Relaxed point defects in K2NbTaO6 (Amm2)

Each is one defect in a periodic cell, named by the atoms that it adds and removes. Nearby atoms may have rearranged, and its site needn't be the most stable one. Unless it was free, the lattice is the bulk crystal's, which may come from another functional.

One Ta vacancy (K16Nb8O48Ta7, charge -5), loosely relaxed in r2SCAN:
79
Lattice="-7.9606 5.6756 -5.688 -7.9606 5.6756 5.688 7.9606 5.6756 -5.688" pbc="T T T"
K -2.008 8.544 -8.55
O -2.014 11.348 -8.623
K 2.122 8.682 -8.542
O -0.012 9.907 -7.151
O -3.979 9.951 -7.196
O -3.98 12.748 -7.197
O -5.978 8.528 -5.798
O -1.981 8.527 -5.798
O -5.979 14.168 -5.797
K 2.002 5.674 -5.672
K 5.957 5.674 -5.672
Ta -3.982 8.523 -5.676
O 1.977 8.457 -5.728
K -5.954 11.35 -5.739
K -2.007 11.35 -5.739
Ta -3.981 14.177 -5.677
Nb -7.962 8.537 -5.622
Nb -0.002 8.537 -5.622
Nb -7.961 14.164 -5.622
K -5.843 5.674 -5.54
K -2.119 5.674 -5.539
O -3.979 7.214 -4.443
O -7.966 7.108 -4.342
O 0.005 7.108 -4.342
O 3.982 7.074 -4.307
O -7.959 9.943 -4.329
O 0 9.943 -4.328
O -3.979 9.967 -4.33
O -3.98 12.732 -4.328
O -7.959 12.756 -4.327
O -7.966 15.592 -4.344
K 2.007 2.868 -2.863
K -2.123 3.006 -2.854
O -6.103 5.673 -2.93
O -1.856 5.673 -2.929
O 2.014 5.673 -2.935
Ta 3.98 5.674 -2.889
K -5.838 8.342 -2.854
K -2.124 8.341 -2.854
K -9.969 8.481 -2.862
K 2.007 8.481 -2.863
O -9.955 11.348 -2.938
O -5.965 11.346 -2.931
O -1.995 11.347 -2.93
Nb -7.896 5.675 -2.786
Nb -0.064 5.675 -2.786
Ta -11.943 11.351 -2.835
Nb -7.963 11.351 -2.764
Ta -3.982 11.351 -2.834
Nb -0.001 11.35 -2.764
O 0.015 4.231 -1.463
O -7.974 7.118 -1.464
O 0.014 7.119 -1.464
O -11.941 9.936 -1.512
O -7.959 9.934 -1.495
O 0.001 9.934 -1.495
O -3.979 9.975 -1.473
O -3.98 12.723 -1.474
O -11.941 12.764 -1.512
O -7.96 12.766 -1.497
O -3.98 4.122 -1.337
O -3.98 7.225 -1.337
K -5.828 5.674 -0.189
K -2.132 5.674 -0.189
O -9.942 8.493 -0.108
O -1.977 2.781 -0.041
Ta -3.982 2.886 -0.027
Ta -3.981 8.464 -0.029
O -5.983 8.563 -0.038
O -1.977 8.564 -0.037
Nb -7.963 8.489 0.066
O -11.941 9.81 1.245
O -7.954 9.917 1.344
O -3.98 4.241 1.413
O -7.96 7.082 1.361
O -3.98 7.106 1.413
O -3.981 9.949 1.382
O -5.966 5.672 2.75
O -7.959 7.09 4.192

One Nb vacancy (K16Nb7O48Ta8, charge -5), loosely relaxed in r2SCAN:
79
Lattice="-7.9606 5.6756 -5.688 -7.9606 5.6756 5.688 7.9606 5.6756 -5.688" pbc="T T T"
O -2.126 11.351 -8.583
K -1.882 8.676 -8.549
K 1.884 8.677 -8.55
Ta -3.922 11.352 -8.526
O 0.002 9.803 -7.065
O -3.999 9.918 -7.139
O -3.999 12.787 -7.14
K -1.878 11.352 -5.876
O -5.934 8.514 -5.782
O -5.934 14.186 -5.779
K -1.973 5.676 -5.677
K 1.976 5.677 -5.677
Ta -3.98 8.534 -5.67
O -2.027 8.471 -5.738
O 2.032 8.472 -5.738
Nb 0.002 8.61 -5.714
K -5.986 11.353 -5.749
Ta -3.98 14.172 -5.673
Nb -7.959 8.536 -5.637
Nb -7.96 14.171 -5.638
K -6.077 5.677 -5.541
K 6.08 5.676 -5.542
O -7.959 7.186 -4.446
O -7.958 15.518 -4.445
O -3.963 7.113 -4.327
O 0.003 7.07 -4.325
O 3.968 7.113 -4.327
O -3.98 9.933 -4.318
O 0.003 9.933 -4.288
O -7.958 9.97 -4.325
O -7.957 12.734 -4.323
O -3.98 12.771 -4.318
K -1.968 2.871 -2.869
K 1.971 2.871 -2.868
O -5.83 5.677 -2.894
O -1.987 5.676 -2.907
Nb 0.003 5.676 -2.893
O 1.992 5.676 -2.905
K -9.841 8.352 -2.862
K -6.076 8.352 -2.862
K -1.967 8.483 -2.868
K 1.971 8.484 -2.868
O -9.97 11.349 -2.928
O -5.946 11.348 -2.928
O -2.01 11.349 -2.937
Ta -4.034 5.676 -2.837
Ta -11.941 11.354 -2.815
Nb -7.961 11.354 -2.794
Ta -3.979 11.354 -2.815
O -3.957 4.243 -1.451
O 0.002 4.256 -1.512
O -3.956 7.112 -1.451
O 0.003 7.097 -1.511
O -11.939 9.944 -1.485
O -3.976 9.944 -1.484
O 0.003 9.937 -1.512
O -7.957 9.969 -1.478
O -7.957 12.733 -1.479
O -11.94 12.759 -1.485
O -3.977 12.759 -1.486
O -7.959 7.224 -1.376
K -6.079 5.677 -0.189
O -2.022 2.839 -0.094
K -1.97 5.677 -0.061
O -2.022 8.51 -0.091
Ta -3.977 2.859 0.017
Nb -7.96 8.42 -0.028
Ta -3.978 8.497 0.015
O -9.987 8.554 -0.046
O -5.929 8.553 -0.047
O -3.975 4.257 1.37
O -7.957 7.094 1.401
O -3.975 7.095 1.371
O -11.924 9.917 1.36
O -3.994 9.916 1.36
O -7.958 9.958 1.364
O -5.945 5.674 2.751
Nb -7.961 5.678 2.896
O -7.958 7.091 4.175

One interstitial Ta atom (K16Nb8O48Ta9, charge +5), loosely relaxed in r2SCAN:
81
Lattice="-7.9606 5.6756 -5.688 -7.9606 5.6756 5.688 7.9606 5.6756 -5.688" pbc="T T T"
O -1.971 11.393 -8.655
K -2.056 8.57 -8.504
K 2.012 8.55 -8.519
Nb 0.028 11.315 -8.505
Ta -3.904 11.459 -8.489
O -0.005 9.994 -7.154
O -3.94 12.851 -7.165
O -3.823 10.084 -7.064
O -1.971 8.476 -5.752
O 2.007 8.471 -5.77
O -6.008 14.164 -5.752
K -5.959 5.73 -5.709
K -2.055 5.711 -5.701
K 2.013 5.663 -5.655
K 5.923 5.699 -5.673
K -2.028 11.331 -5.72
K -5.932 11.383 -5.668
Nb 0.032 8.42 -5.632
Ta -3.91 8.532 -5.573
O -5.934 8.551 -5.623
Nb -7.979 14.206 -5.59
Ta -4.074 14.205 -5.637
Nb -7.943 8.583 -5.546
O -7.952 7.014 -4.501
O 0.012 6.951 -4.421
O -7.96 12.707 -4.368
O -3.927 7.107 -4.293
O 4.02 7.131 -4.32
O -3.928 9.931 -4.251
O -4.022 12.775 -4.3
O -7.978 15.558 -4.294
O -0.03 9.765 -4.216
O -8.02 9.872 -4.217
O -1.937 5.595 -3.005
O -10.002 11.42 -2.951
O -5.942 5.679 -2.945
O 2.016 5.788 -2.897
K -10.012 8.541 -2.929
K -5.923 8.49 -2.868
K 2.032 8.512 -2.883
O -6.007 11.327 -2.907
O -2.027 11.393 -2.875
Nb -7.984 11.478 -2.856
Ta -3.935 5.668 -2.825
K -2.043 8.449 -2.84
Nb -0.18 11.115 -2.826
Ta -11.915 11.334 -2.77
Ta -4.07 11.41 -2.839
Nb 0.018 5.75 -2.706
K 2.227 3.435 -2.265
O -7.99 7.228 -1.666
O -7.979 12.826 -1.552
O -3.923 4.213 -1.534
O -3.917 7.04 -1.455
O -0.05 7.175 -1.525
O -11.997 9.956 -1.477
O -4.003 12.728 -1.471
O -12.01 12.776 -1.477
O 0.024 4.351 -1.397
O -4.028 9.919 -1.449
O -0.039 9.992 -1.359
O -8 10.07 -1.379
K -5.845 5.398 -0.286
Nb -8.149 8.578 -0.284
O -1.951 2.771 -0.164
O -5.979 8.248 -0.083
Ta -3.927 2.841 0.011
K -2.023 5.664 -0.025
O -2.039 8.436 0.029
O -9.992 8.529 -0.004
Ta -3.947 8.621 -0.045
O -7.828 6.638 0.893
O -3.923 4.27 1.321
O -11.966 9.934 1.33
O -4.032 9.927 1.374
O -4.383 7.218 1.489
O -7.56 9.201 1.526
Ta -6.409 7.441 1.716
O -5.98 5.64 2.518
K -9.921 8.519 2.816
O -7.566 7.246 3.476

One interstitial Nb atom (K16Nb9O48Ta8, charge +5), loosely relaxed in r2SCAN:
81
Lattice="-7.9606 5.6756 -5.688 -7.9606 5.6756 5.688 7.9606 5.6756 -5.688" pbc="T T T"
O -1.972 11.391 -8.653
K -2.051 8.569 -8.505
K 2.013 8.55 -8.519
Nb 0.027 11.317 -8.504
Ta -3.907 11.457 -8.491
O -0.004 9.992 -7.155
O -3.942 12.849 -7.164
O -3.827 10.081 -7.066
O -1.971 8.478 -5.753
O 2.008 8.472 -5.771
O -6.006 14.163 -5.752
K -5.96 5.73 -5.708
K -2.052 5.713 -5.699
K 2.013 5.665 -5.656
K 5.926 5.7 -5.672
K -2.028 11.328 -5.723
K -5.933 11.382 -5.67
Nb 0.032 8.424 -5.632
O -5.935 8.55 -5.623
Ta -3.911 8.532 -5.576
Nb -7.974 14.206 -5.59
Ta -4.07 14.204 -5.638
Nb -7.945 8.579 -5.55
O -7.953 7.015 -4.494
O 0.012 6.957 -4.418
O -7.96 12.707 -4.368
O -3.928 7.105 -4.297
O 4.019 7.127 -4.322
O -3.93 9.931 -4.253
O -4.022 12.774 -4.302
O -7.977 15.557 -4.295
O -0.023 9.777 -4.224
O -8.02 9.873 -4.221
O -1.94 5.597 -3.004
O -5.942 5.678 -2.945
O 2.015 5.787 -2.897
K -10.009 8.536 -2.928
K -5.925 8.49 -2.872
K 2.03 8.509 -2.884
O -6.006 11.324 -2.908
O -9.999 11.417 -2.95
O -2.03 11.39 -2.878
Nb -7.978 11.48 -2.857
Ta -3.937 5.668 -2.827
K -2.04 8.45 -2.845
Nb -0.183 11.117 -2.815
Ta -11.906 11.329 -2.771
Ta -4.068 11.41 -2.841
Nb 0.015 5.748 -2.709
K 2.216 3.434 -2.266
O -7.983 7.22 -1.651
O -7.978 12.824 -1.551
O -3.925 4.216 -1.531
O -3.92 7.044 -1.459
O -0.05 7.172 -1.524
O -11.992 9.955 -1.474
O -4.003 12.728 -1.473
O -12.009 12.778 -1.484
O 0.02 4.353 -1.396
O -4.024 9.921 -1.45
O -0.042 9.985 -1.359
O -8.003 10.068 -1.385
K -5.847 5.403 -0.282
Nb -8.149 8.589 -0.278
O -1.953 2.771 -0.163
O -5.979 8.264 -0.09
Ta -3.939 8.619 -0.052
Ta -3.929 2.839 0.01
K -2.024 5.663 -0.026
O -2.036 8.438 0.025
O -9.992 8.525 -0.006
O -7.836 6.649 0.907
O -3.927 4.266 1.326
O -11.965 9.933 1.331
O -4.031 9.92 1.375
O -4.354 7.195 1.466
O -7.582 9.238 1.518
Nb -6.388 7.445 1.718
O -5.982 5.634 2.535
K -9.926 8.52 2.818
O -7.589 7.236 3.51

One interstitial Nb atom (K16Nb9O48Ta8, charge +4, atomic moments summing to 0.9 μB), loosely relaxed in r2SCAN:
81
Lattice="-7.9606 5.6756 -5.688 -7.9606 5.6756 5.688 7.9606 5.6756 -5.688" pbc="T T T"
O -1.97 11.383 -8.661
K 2.008 8.535 -8.525
K -2.043 8.558 -8.51
Nb 0.034 11.309 -8.508
Ta -3.898 11.455 -8.491
O -0.003 9.972 -7.156
O -3.932 12.85 -7.167
O -3.82 10.082 -7.062
O -1.974 8.468 -5.757
O 2.007 8.472 -5.771
O -5.998 14.156 -5.763
K -5.96 5.722 -5.713
K -2.044 5.697 -5.708
K 2.008 5.651 -5.663
K 5.934 5.69 -5.682
K -2.032 11.322 -5.724
K -5.934 11.381 -5.666
Nb 0.034 8.427 -5.633
O -5.93 8.545 -5.614
Ta -3.906 8.525 -5.572
Nb -7.941 8.561 -5.573
Nb -7.964 14.182 -5.596
Ta -4.049 14.211 -5.645
O -7.953 7.011 -4.495
O 0.013 6.944 -4.425
O -7.957 12.703 -4.359
O -3.925 7.101 -4.294
O 4.023 7.129 -4.32
O -3.926 9.927 -4.253
O -4.02 12.774 -4.302
O -7.97 15.549 -4.302
O -0.037 9.758 -4.223
O -8.02 9.868 -4.247
O -1.946 5.592 -2.998
O -10.016 11.414 -2.954
O -5.942 5.674 -2.942
O 2.027 5.791 -2.891
K -9.996 8.547 -2.914
K -5.929 8.491 -2.869
K 2.027 8.511 -2.881
O -6.001 11.314 -2.908
O -2.024 11.383 -2.87
Ta -3.932 5.667 -2.819
K -2.027 8.454 -2.836
Nb -0.151 11.142 -2.824
Ta -11.942 11.35 -2.784
Nb -7.987 11.435 -2.833
Ta -4.055 11.407 -2.839
Nb 0.027 5.723 -2.733
K 2.233 3.428 -2.253
O -7.989 7.196 -1.66
O -3.937 4.218 -1.524
O -3.915 7.042 -1.461
O -0.042 7.156 -1.534
O -4.004 9.929 -1.451
O -12.005 9.966 -1.48
O -4.008 12.734 -1.473
O -12.008 12.785 -1.479
O -7.98 12.803 -1.545
O 0.025 4.355 -1.391
O -8.012 10.021 -1.404
O -0.028 9.989 -1.368
K -5.874 5.428 -0.251
O -1.958 2.77 -0.167
Nb -8.115 8.533 -0.222
O -5.952 8.324 -0.143
Ta -3.93 2.84 0.013
K -2.015 5.663 -0.024
O -2.027 8.44 0.006
O -10 8.542 -0.011
Ta -3.94 8.621 -0.04
O -7.927 6.665 0.952
O -3.932 4.268 1.322
O -11.972 9.935 1.336
O -4.353 7.206 1.45
O -4.017 9.933 1.378
O -7.611 9.362 1.541
Nb -6.429 7.54 1.702
O -5.999 5.642 2.533
K -9.931 8.514 2.811
O -7.613 7.267 3.555

O in place of one K atom (K15Nb8O49Ta8, charge +1, atomic moments summing to 1.7 μB), loosely relaxed in r2SCAN:
80
Lattice="-7.9606 5.6756 -5.688 -7.9606 5.6756 5.688 7.9606 5.6756 -5.688" pbc="T T T"
O -2.016 11.361 -8.64
Nb -0.012 11.339 -8.489
O -0.043 9.92 -7.188
O -3.95 9.992 -7.203
O -3.987 12.775 -7.21
Ta -3.974 8.716 -5.884
O 2.002 8.503 -5.777
O -5.954 8.557 -5.813
O -5.962 14.156 -5.786
O -2.064 8.423 -5.721
K -6.004 11.388 -5.702
K -1.968 11.389 -5.695
Nb -7.939 8.477 -5.624
Nb 0.017 8.508 -5.626
Nb -7.942 14.225 -5.631
O -5.235 6.223 -5.12
O -4.297 6.872 -4.54
O 0.008 7.087 -4.353
O -7.965 9.921 -4.365
O -0.021 9.918 -4.357
O -7.967 12.778 -4.356
O -3.987 12.754 -4.353
O -7.944 7.094 -4.33
O 3.955 7.07 -4.337
O -3.994 9.847 -4.339
O -7.982 15.604 -4.336
O -2.063 5.719 -3.001
O -5.946 5.62 -2.904
O 1.999 5.66 -2.924
Ta 3.976 5.776 -2.901
K -5.983 8.521 -2.853
K -2 8.521 -2.867
O -9.984 11.346 -2.933
O -5.962 11.339 -2.946
O -2.012 11.338 -2.942
K -9.933 14.174 -2.905
K -5.998 14.154 -2.869
Nb -0.001 5.675 -2.784
K -9.931 8.537 -2.843
K 1.961 8.54 -2.835
Ta -11.968 11.349 -2.781
Nb -7.969 11.352 -2.799
Ta -3.977 11.357 -2.806
Ta -3.969 5.531 -2.697
O -4 7.07 -1.557
O -0.054 4.26 -1.517
O -7.955 7.075 -1.512
O -0.021 7.083 -1.517
O -7.966 9.931 -1.515
O -3.989 9.937 -1.492
O -0.028 9.909 -1.517
O -11.942 9.955 -1.46
O -11.95 12.814 -1.527
O -7.973 12.765 -1.51
O -3.989 12.759 -1.487
O -3.952 4.217 -1.41
O -2.016 2.798 -0.06
O -9.977 8.505 -0.1
O -5.964 8.504 -0.103
O -2.014 8.503 -0.103
K -6 5.681 0.01
K -1.969 5.687 0.025
Ta -11.96 8.527 0.036
Ta -3.977 8.518 0.038
K -9.937 11.332 -0.046
K -5.996 11.329 -0.041
K -1.967 11.332 -0.036
Ta -3.964 2.831 0.057
Nb -7.966 8.51 0.056
O -7.967 7.097 1.342
O -3.99 7.085 1.328
O -7.975 9.932 1.333
O -3.99 4.211 1.381
O -11.924 9.871 1.428
O -3.99 9.922 1.357
O -5.968 5.665 2.718
K -9.93 8.465 2.82
K -6.002 8.507 2.788
Nb -7.94 5.675 2.938
O -7.983 7.105 4.178

O in place of one K atom (K15Nb8O49Ta8, charge -1), loosely relaxed in r2SCAN:
80
Lattice="-7.9606 5.6756 -5.688 -7.9606 5.6756 5.688 7.9606 5.6756 -5.688" pbc="T T T"
O -2 11.332 -8.614
Ta -3.968 11.344 -8.49
O -3.972 9.931 -7.162
O 0.008 9.927 -7.19
O -3.967 12.753 -7.17
O -1.991 8.507 -5.768
O 2.012 8.514 -5.765
O -5.938 14.117 -5.753
K 5.932 5.661 -5.673
Ta -3.991 8.474 -5.652
O -5.948 8.564 -5.721
K -1.988 11.342 -5.696
K -5.945 11.362 -5.684
Nb -7.926 14.243 -5.671
Nb 0.008 8.488 -5.622
Nb -7.927 8.538 -5.545
O -7.971 15.635 -4.375
O -3.953 7.102 -4.31
O 0.01 7.104 -4.318
O 3.989 7.096 -4.327
O -3.937 9.921 -4.314
O 0.013 9.93 -4.328
O -7.96 9.986 -4.349
O -7.949 12.792 -4.294
O -3.941 12.768 -4.317
O -8.008 7.199 -4.221
O -5.952 5.667 -2.915
O -1.998 5.657 -2.937
O 2.013 5.657 -2.935
K -2.015 8.468 -2.861
K 2.032 8.47 -2.859
O -5.935 11.346 -2.915
O -9.964 11.354 -2.905
K -9.943 14.193 -2.862
K -5.962 14.196 -2.865
Nb 0.001 5.646 -2.753
Nb -7.937 5.668 -2.798
Ta -3.994 5.668 -2.84
K -9.955 8.517 -2.827
K -5.954 8.511 -2.83
Ta -11.968 11.348 -2.782
Ta -3.98 11.348 -2.822
Nb 0.033 11.264 -2.797
Nb -7.975 11.391 -2.79
O -1.941 11.361 -2.849
O 0.068 1.726 -1.681
O -0.01 9.628 -1.64
O 0.002 4.247 -1.473
O -3.973 4.259 -1.483
O -7.952 7.071 -1.489
O -3.976 7.073 -1.488
O -11.934 9.92 -1.482
O -7.947 9.941 -1.51
O -3.961 9.934 -1.48
O -11.935 12.774 -1.481
O -7.945 12.776 -1.464
O -3.969 12.758 -1.481
O 0.008 6.991 -1.433
O -1.983 2.824 -0.082
O -9.959 8.505 -0.089
O -5.947 8.496 -0.086
O -1.999 8.481 -0.072
Ta -3.955 2.84 0.031
K -5.95 5.665 -0.029
K -1.994 5.686 0.001
Ta -11.949 8.543 0.034
Ta -3.958 8.497 0.03
K -9.955 11.336 -0.004
K -5.958 11.335 -0.006
Nb -7.954 8.49 0.068
O -7.959 7.062 1.329
O -7.951 9.908 1.347
O -3.951 4.239 1.368
O -3.967 7.094 1.37
O -11.918 9.907 1.38
O -3.971 9.913 1.359
O -5.939 5.661 2.662
K -9.975 8.519 2.823
K -5.9 8.533 2.811
O -7.583 6.153 4.759

O in place of one K atom (K15Nb8O49Ta8, charge -3), loosely relaxed in r2SCAN:
80
Lattice="-7.9606 5.6756 -5.688 -7.9606 5.6756 5.688 7.9606 5.6756 -5.688" pbc="T T T"
O -1.943 11.394 -8.652
O -3.938 9.927 -7.167
O 0.026 9.894 -7.149
O -3.953 12.769 -7.146
Ta -3.958 8.458 -5.753
Nb 0.043 8.506 -5.824
K -5.971 11.316 -5.784
K -1.933 11.319 -5.792
O -2.017 8.51 -5.723
O 2.065 8.513 -5.73
O -5.947 8.561 -5.709
O -5.938 14.125 -5.703
Nb -7.86 8.151 -5.565
O -7.542 6.214 -5.177
O -7.924 10.013 -4.392
O -3.957 7.098 -4.303
O 0.025 7.103 -4.32
O 3.994 7.083 -4.32
O -3.973 9.932 -4.318
O 0.014 9.939 -4.302
O -7.949 12.738 -4.31
O -3.972 12.758 -4.304
O -8.007 15.425 -4.224
O -8.018 7.743 -3.627
Nb -7.869 5.802 -3.226
Nb -7.947 11.317 -3.029
Ta -3.955 11.355 -2.952
Nb 0.036 5.578 -2.887
Ta -3.96 5.651 -2.938
O -2.014 5.693 -2.893
O 2.063 5.685 -2.891
Ta 4.03 5.653 -2.911
K -1.926 8.486 -2.932
K 1.969 8.493 -2.927
O -2.011 11.314 -2.888
K -9.908 14.184 -2.893
K -5.976 14.194 -2.901
O -5.942 5.695 -2.832
K -10.112 8.583 -2.829
K -5.818 8.568 -2.839
O -9.964 11.335 -2.849
O -5.934 11.34 -2.848
O -3.928 4.241 -1.47
O 0.026 4.263 -1.518
O -3.97 7.079 -1.456
O 0.018 7.1 -1.459
O -11.947 9.926 -1.452
O -7.946 9.872 -1.495
O -3.959 9.91 -1.455
O -0.027 9.901 -1.474
O -7.942 12.744 -1.456
O -11.923 12.784 -1.48
O -3.95 12.767 -1.468
O -7.928 7 -1.345
Nb -7.948 8.46 -0.171
Ta -3.922 2.812 -0.065
K -5.972 5.636 -0.087
K -1.933 5.624 -0.089
Ta -11.951 8.544 -0.077
Ta -3.954 8.491 -0.077
Nb 0.038 8.562 -0.113
K -9.895 11.344 -0.057
K -5.983 11.341 -0.056
K -2.046 11.271 -0.138
O -1.941 2.754 0.01
O -9.97 8.509 -0.013
O -5.932 8.505 -0.003
O -2.003 8.463 -0.026
O -3.954 4.26 1.38
O -7.951 7.072 1.376
O -3.973 7.076 1.393
O -11.926 9.913 1.4
O -7.944 9.937 1.366
O -3.946 9.924 1.384
Nb -7.926 5.709 2.749
O -5.938 5.655 2.792
Ta -3.988 5.683 2.787
K -9.905 8.516 2.789
K -5.982 8.509 2.803
O -8.017 7.176 4.054

O in place of one Ta atom (K16Nb8O49Ta7, charge -1), loosely relaxed in r2SCAN:
80
Lattice="-7.9606 5.6756 -5.688 -7.9606 5.6756 5.688 7.9606 5.6756 -5.688" pbc="T T T"
K 2.036 8.604 -8.571
O -2.039 11.344 -8.638
Ta -3.991 11.348 -8.416
O -3.974 9.932 -7.189
O -0.049 9.917 -7.18
O -3.975 12.761 -7.192
O -5.979 8.518 -5.775
O -1.979 8.515 -5.77
O 2.052 8.581 -5.844
O -5.981 14.173 -5.777
Nb -7.942 8.548 -5.66
Nb -0.017 8.546 -5.657
K -5.976 11.347 -5.704
K -1.987 11.348 -5.702
Nb -7.942 14.152 -5.659
K -5.893 5.673 -5.577
K -2.076 5.672 -5.579
Ta 3.98 8.421 -5.577
Ta -3.98 8.478 -5.628
O -8.026 7.107 -4.37
O 0.078 7.111 -4.371
O -3.985 7.193 -4.382
O -8.028 15.59 -4.372
O 3.988 7.081 -4.332
O -7.971 9.93 -4.339
O 0.014 9.931 -4.34
O -3.979 9.961 -4.323
O -3.979 12.732 -4.324
O -7.97 12.768 -4.338
O 2.061 5.667 -2.95
K -2.038 2.928 -2.884
O -6.11 5.677 -2.884
O -1.842 5.673 -2.915
K -5.93 8.43 -2.882
K -2.033 8.429 -2.882
O -9.962 11.346 -2.933
O -5.959 11.346 -2.921
O -2.001 11.347 -2.922
Ta -3.984 11.354 -2.868
Nb -7.957 5.677 -2.828
Nb -0.031 5.677 -2.827
K -9.944 8.512 -2.848
K 1.982 8.51 -2.848
Ta -11.946 11.352 -2.813
Nb -7.964 11.351 -2.771
Nb -0.004 11.35 -2.772
K -9.942 14.183 -2.846
O -4.043 5.676 -2.273
O 0.046 4.238 -1.489
O -3.973 4.57 -1.534
O -3.967 6.777 -1.534
O -8.014 7.106 -1.496
O 0.047 7.109 -1.492
O -11.941 9.932 -1.511
O -7.946 9.93 -1.499
O -3.979 9.897 -1.494
O -0.014 9.929 -1.501
O -11.941 12.764 -1.507
O -7.945 12.768 -1.501
O -3.98 12.8 -1.495
O -2.05 2.904 -0.156
O -5.909 8.436 -0.163
O -2.05 8.436 -0.16
O -9.939 8.503 -0.083
K -6.001 5.676 -0.019
K -1.958 5.675 -0.018
Ta -11.941 8.542 0.049
Nb -7.977 8.48 0.032
K -5.984 11.352 -0.032
K -1.975 11.351 -0.035
Ta -3.98 8.607 0.104
O -3.98 4.241 1.343
O -7.947 7.091 1.348
O -3.981 7.109 1.347
O -11.945 9.824 1.294
O -7.879 9.91 1.315
O -3.972 9.94 1.349
O -5.958 5.67 2.754
K -5.981 8.511 2.842
O -7.973 7.09 4.189

O in place of one Ta atom (K16Nb8O49Ta7, charge -3), loosely relaxed in r2SCAN:
80
Lattice="-7.9606 5.6756 -5.688 -7.9606 5.6756 5.688 7.9606 5.6756 -5.688" pbc="T T T"
O -2.074 11.35 -8.728
K -2.001 8.52 -8.539
K 2.088 8.694 -8.55
Ta -3.997 11.353 -8.492
Nb -0.016 11.352 -8.483
O -0.055 9.92 -7.167
O -3.981 9.952 -7.214
O -3.982 12.753 -7.213
O -5.979 8.521 -5.78
O -1.981 8.528 -5.783
O 2.024 8.588 -5.827
O -5.979 14.178 -5.778
K -5.965 11.351 -5.712
K -2.008 11.352 -5.708
K -5.878 5.676 -5.608
K -2.099 5.676 -5.562
Nb -7.958 8.539 -5.626
Ta -3.987 8.492 -5.647
Nb -0.015 8.54 -5.632
Nb -7.958 14.166 -5.627
O -8.06 7.133 -4.367
O 0.08 7.125 -4.371
O 3.96 7.141 -4.362
O -3.979 7.216 -4.398
O -8.062 15.571 -4.368
O -7.951 9.94 -4.321
O -0.002 9.94 -4.324
O -3.983 9.978 -4.334
O -3.983 12.724 -4.332
O -7.95 12.762 -4.32
O -6.221 5.673 -3.114
O -1.808 5.673 -3.008
O 2.05 5.675 -3.016
K -2.075 2.998 -2.867
K -5.872 8.333 -2.864
K -2.072 8.357 -2.869
K -9.961 8.509 -2.85
O -9.953 11.349 -2.907
O -5.957 11.347 -2.913
O -2.006 11.348 -2.914
Ta -3.986 11.354 -2.858
K 1.988 2.847 -2.847
Nb -0.038 5.676 -2.789
K 1.988 8.506 -2.847
Ta -11.942 11.353 -2.814
Nb -7.953 11.353 -2.752
Nb -0.016 11.353 -2.75
O -4.361 5.688 -1.82
O 0.048 4.239 -1.478
O -8.017 7.108 -1.481
O 0.047 7.114 -1.479
O -11.937 9.935 -1.487
O -7.94 9.929 -1.49
O -3.984 9.899 -1.501
O -0.014 9.93 -1.492
O -11.937 12.77 -1.491
O -7.94 12.774 -1.492
O -3.985 12.801 -1.502
O -3.757 4.444 -1.298
O -3.736 6.908 -1.307
O -2.018 2.858 -0.105
O -5.935 8.43 -0.142
O -9.941 8.495 -0.093
O -2.019 8.49 -0.103
Ta -3.983 2.85 0.043
K -1.906 5.674 0.016
Ta -11.947 8.539 0.041
Ta -3.982 8.508 0.043
K -5.959 11.353 -0.022
K -2.015 11.353 -0.026
K -6.035 5.674 0.054
Nb -7.976 8.488 0.055
O -11.94 9.811 1.292
O -7.877 9.902 1.316
O -4.002 9.887 1.326
O -3.989 4.242 1.427
O -7.962 7.087 1.365
O -3.989 7.106 1.422
O -5.966 5.674 2.788
O -7.975 7.097 4.195

O in place of one Ta atom (K16Nb8O49Ta7, charge -5), loosely relaxed in r2SCAN:
80
Lattice="-7.9606 5.6756 -5.688 -7.9606 5.6756 5.688 7.9606 5.6756 -5.688" pbc="T T T"
K 2.08 8.653 -8.575
O -2.028 11.337 -8.622
K -2.001 8.534 -8.546
O -3.983 9.956 -7.185
O -3.986 12.755 -7.188
O -0.013 9.914 -7.131
O -5.982 8.565 -5.754
O -1.985 8.566 -5.752
O -5.982 14.174 -5.79
K 1.981 5.68 -5.682
K 5.974 5.677 -5.68
Nb 0.001 8.434 -5.731
Ta -3.982 8.509 -5.68
O 1.971 8.5 -5.655
K -5.96 11.347 -5.733
K -2.005 11.347 -5.733
K -5.857 5.673 -5.583
K -2.111 5.673 -5.581
Nb -7.971 14.179 -5.623
O -3.986 7.218 -4.435
O 3.977 7.033 -4.31
O -7.987 7.117 -4.33
O 0.021 7.115 -4.332
O -7.954 9.944 -4.298
O -0.01 9.945 -4.3
O -3.985 9.978 -4.316
O -7.965 12.762 -4.321
O -3.984 12.756 -4.311
O -7.999 15.586 -4.335
O -6.145 5.644 -3.019
O -1.818 5.638 -3.018
K 1.996 2.858 -2.858
K -2.087 2.979 -2.886
O 2.024 5.653 -2.942
K -2.102 8.337 -2.881
K -5.876 8.354 -2.889
K -9.965 8.481 -2.869
K 2 8.48 -2.87
Nb -7.958 11.257 -2.868
Nb -0.003 11.255 -2.869
O -9.959 11.38 -2.91
O -5.97 11.377 -2.9
O -1.997 11.377 -2.903
Nb -7.913 5.689 -2.782
Nb -0.052 5.688 -2.782
Ta 3.978 5.694 -2.842
Ta -3.979 11.365 -2.85
O -3.97 5.988 -1.759
O -3.985 3.865 -1.466
O -7.962 7.12 -1.453
O 0.004 7.122 -1.456
O -11.945 9.935 -1.536
O -7.966 9.938 -1.488
O -0.001 9.938 -1.488
O -3.983 9.969 -1.465
O -11.944 12.783 -1.512
O -7.963 12.77 -1.474
O 0.013 4.24 -1.441
O -4 7.331 -1.356
O -3.982 12.642 -1.411
K -5.885 5.65 -0.145
K -2.07 5.652 -0.134
O -9.948 8.498 -0.104
Ta -3.981 2.844 -0.017
O -1.977 2.827 0.032
Nb -0.004 2.758 -0.045
Ta -11.946 8.539 0.012
O -5.984 8.59 -0.027
Ta -3.988 8.59 0.009
O -1.986 8.575 -0.037
Nb -7.962 8.504 0.068
O -11.945 9.846 1.228
O -3.984 4.276 1.382
O -7.961 7.086 1.368
O -3.985 7.113 1.385
O -7.934 9.909 1.355
O -3.974 9.927 1.411
O -5.97 5.705 2.78
Ta -3.98 5.689 2.812
O -7.967 7.093 4.215
